Relaxed crystal structures

Ca3HfO5 (P63/mmc), relaxed in r2SCAN:
{"group": "P6_3/mmc", "cell": {"a": 7.937, "c": 4.792}, "sites": [["Ca", "6h", 0.8578, 0.7156, 0.25], ["Hf", "2c", "1/3", "2/3", 0.25], ["O", "2a", 0, 0, 0], ["O", "2d", "1/3", "2/3", 0.75], ["O", "6h", 0.1917, 0.3834, 0.25]]}

Ca3HfO5 (C2/m), relaxed in r2SCAN:
{"group": "C2/m", "cell": {"a": 5.906, "b": 16.236, "c": 5.814, "beta": 109.71}, "sites": [["Ca", "2a", 0, 0, 0], ["Ca", "2d", 0, 0.5, 0.5], ["Ca", "4g", 0, 0.1945, 0], ["Ca", "4h", 0, 0.2947, 0.5], ["Hf", "4g", 0, 0.3985, 0], ["O", "4i", 0.3023, 0, 0.8051], ["O", "8j", 0.2134, 0.3988, 0.7804], ["O", "8j", 0.2148, 0.303, 0.2237]]}

Ca3HfO5 (P21/c), relaxed in r2SCAN:
{"group": "P2_1/c", "cell": {"a": 5.678, "b": 13.692, "c": 6.486, "beta": 107.5}, "sites": [["Hf", "4e", 0.0272, 0.1108, 0.8818], ["Ca", "4e", 0.0261, 0.1178, 0.3824], ["Ca", "4e", 0.4919, -0.0026, 0.7482], ["Ca", "4e", 0.5261, 0.2535, 0.0053], ["O", "4e", 0.8282, 0.2348, 0.8385], ["O", "4e", 0.8063, 0.0409, 0.0621], ["O", "4e", 0.7851, 0.0523, 0.5886], ["O", "4e", 0.2936, 0.147, 0.1753], ["O", "4e", 0.283, 0.1421, 0.7261]]}

Ca3HfO5 (P21/c), relaxed in r2SCAN:
{"group": "P2_1/c", "cell": {"a": 5.678, "b": 13.69, "c": 6.501, "beta": 106.51}, "sites": [["Hf", "4e", 0.0283, 0.1103, 0.1325], ["Ca", "4e", 0.0302, 0.118, 0.6318], ["Ca", "2b", 0.5, 0, 0], ["Ca", "2d", 0.5, 0, 0.5], ["Ca", "4e", 0.5345, 0.2395, 0.2527], ["O", "4e", 0.8307, 0.2342, 0.0752], ["O", "4e", 0.8038, 0.0419, 0.8379], ["O", "4e", 0.7908, 0.0522, 0.3079], ["O", "4e", 0.2832, 0.1448, 0.972], ["O", "4e", 0.2907, 0.1425, 0.419]]}

Ca3HfO5 (P-1), relaxed in r2SCAN:
{"group": "P-1", "cell": {"a": 6.509, "b": 5.622, "c": 13.804, "alpha": 91.11, "beta": 83.11, "gamma": 106.96}, "sites": [["Hf", "2i", 0.6574, 0.7916, 0.1648], ["Hf", "2i", 0.0855, 0.7726, 0.4448], ["Ca", "2i", 0.5528, 0.2623, 0.0561], ["Ca", "2i", 0.0524, 0.2696, 0.058], ["Ca", "2i", 0.1526, 0.7868, 0.1751], ["Ca", "2i", 0.7413, 0.282, 0.3077], ["Ca", "2i", 0.244, 0.2881, 0.3061], ["Ca", "2i", 0.5812, 0.7619, 0.4401], ["O", "2i", 0.7436, 0.9776, 0.0144], ["O", "2i", 0.8524, 0.5637, 0.1016], ["O", "2i", 0.377, 0.5565, 0.1065], ["O", "2i", 0.9396, 0.0534, 0.202], ["O", "2i", 0.4868, 0.0454, 0.1997], ["O", "2i", 0.5758, 0.5867, 0.2901], ["O", "2i", 0.0652, 0.5873, 0.3182], ["O", "2i", 0.3794, 0.0287, 0.4111], ["O", "2i", 0.9287, 0.0405, 0.4152], ["O", "2i", 0.2235, 0.5107, 0.5026]]}

Ca3HfO5 (Pbca), relaxed in r2SCAN:
{"group": "Pbca", "cell": {"a": 6.504, "b": 10.869, "c": 13.71}, "sites": [["Hf", "8c", 0.8759, 0.0128, 0.11], ["Ca", "8c", 0.3758, 0.0154, 0.1184], ["Ca", "8c", 0.621, 0.2453, 0.9966], ["Ca", "8c", 0.8607, 0.2667, 0.2386], ["O", "8c", 0.8887, 0.9151, 0.2345], ["O", "8c", 0.112, 0.9016, 0.0415], ["O", "8c", 0.6456, 0.894, 0.0523], ["O", "8c", 0.0989, 0.1463, 0.1465], ["O", "8c", 0.6528, 0.1401, 0.1403]]}

Ca3HfO5 (P-1), relaxed in r2SCAN:
{"group": "P-1", "cell": {"a": 6.502, "b": 5.662, "c": 13.799, "alpha": 87.29, "beta": 96.52, "gamma": 107.66}, "sites": [["Hf", "2i", 0.7382, 0.7921, 0.1635], ["Hf", "2i", 0.2992, 0.7632, 0.4482], ["Ca", "2i", 0.5796, 0.2614, 0.0569], ["Ca", "2i", 0.0822, 0.2706, 0.0576], ["Ca", "2i", 0.2399, 0.7861, 0.1779], ["Ca", "2i", 0.8894, 0.2895, 0.3018], ["Ca", "2i", 0.3931, 0.2846, 0.3131], ["Ca", "2i", 0.8, 0.7743, 0.4362], ["O", "2i", 0.7511, 0.9773, 0.0148], ["O", "2i", 0.9037, 0.5628, 0.103], ["O", "2i", 0.4282, 0.5598, 0.1042], ["O", "2i", 0.0408, 0.0553, 0.2016], ["O", "2i", 0.587, 0.0436, 0.2004], ["O", "2i", 0.717, 0.5868, 0.2878], ["O", "2i", 0.2272, 0.5818, 0.3212], ["O", "2i", 0.5903, 0.0489, 0.4137], ["O", "2i", 0.1413, 0.0123, 0.4142], ["O", "1g", 0, 0.5, 0.5], ["O", "1h", 0.5, 0.5, 0.5]]}

Ca3HfO5 (P-1), relaxed in r2SCAN:
{"group": "P-1", "cell": {"a": 6.489, "b": 5.676, "c": 13.513, "alpha": 89.21, "beta": 89.79, "gamma": 106.77}, "sites": [["Hf", "1b", 0, 0, 0.5], ["Hf", "1f", 0.5, 0, 0.5], ["Hf", "2i", 0.0165, 0.065, 0.2213], ["Ca", "2i", 0.7479, -0.0028, 0.0003], ["Ca", "2i", 0.8823, 0.5303, 0.1133], ["Ca", "2i", 0.3863, 0.5408, 0.1137], ["Ca", "2i", 0.5136, 0.0584, 0.227], ["Ca", "2i", 0.1353, 0.5432, 0.369], ["Ca", "2i", 0.6362, 0.5501, 0.37], ["O", "2i", 0.0637, 0.2534, 0.0691], ["O", "2i", 0.5702, 0.2778, 0.0497], ["O", "2i", 0.1878, 0.8329, 0.1579], ["O", "2i", 0.7258, 0.8268, 0.1608], ["O", "2i", 0.3047, 0.318, 0.2575], ["O", "2i", 0.8531, 0.3167, 0.2573], ["O", "2i", 0.9666, 0.8678, 0.3541], ["O", "2i", 0.4599, 0.8363, 0.3647], ["O", "2i", 0.3094, 0.2493, 0.471], ["O", "2i", 0.8167, 0.2482, 0.4702]]}

Ca3HfO5 (C2/m), relaxed in r2SCAN:
{"group": "C2/m", "cell": {"a": 5.737, "b": 16.182, "c": 6.002, "beta": 111.2}, "sites": [["Ca", "2a", 0, 0, 0], ["Ca", "2d", 0, 0.5, 0.5], ["Ca", "4g", 0, 0.4009, 0], ["Ca", "4h", 0, 0.1164, 0.5], ["Hf", "4g", 0, 0.2012, 0], ["O", "4i", 0.2576, 0, 0.7368], ["O", "8j", 0.2148, 0.1067, 0.2234], ["O", "8j", 0.2426, 0.2036, 0.8128]]}
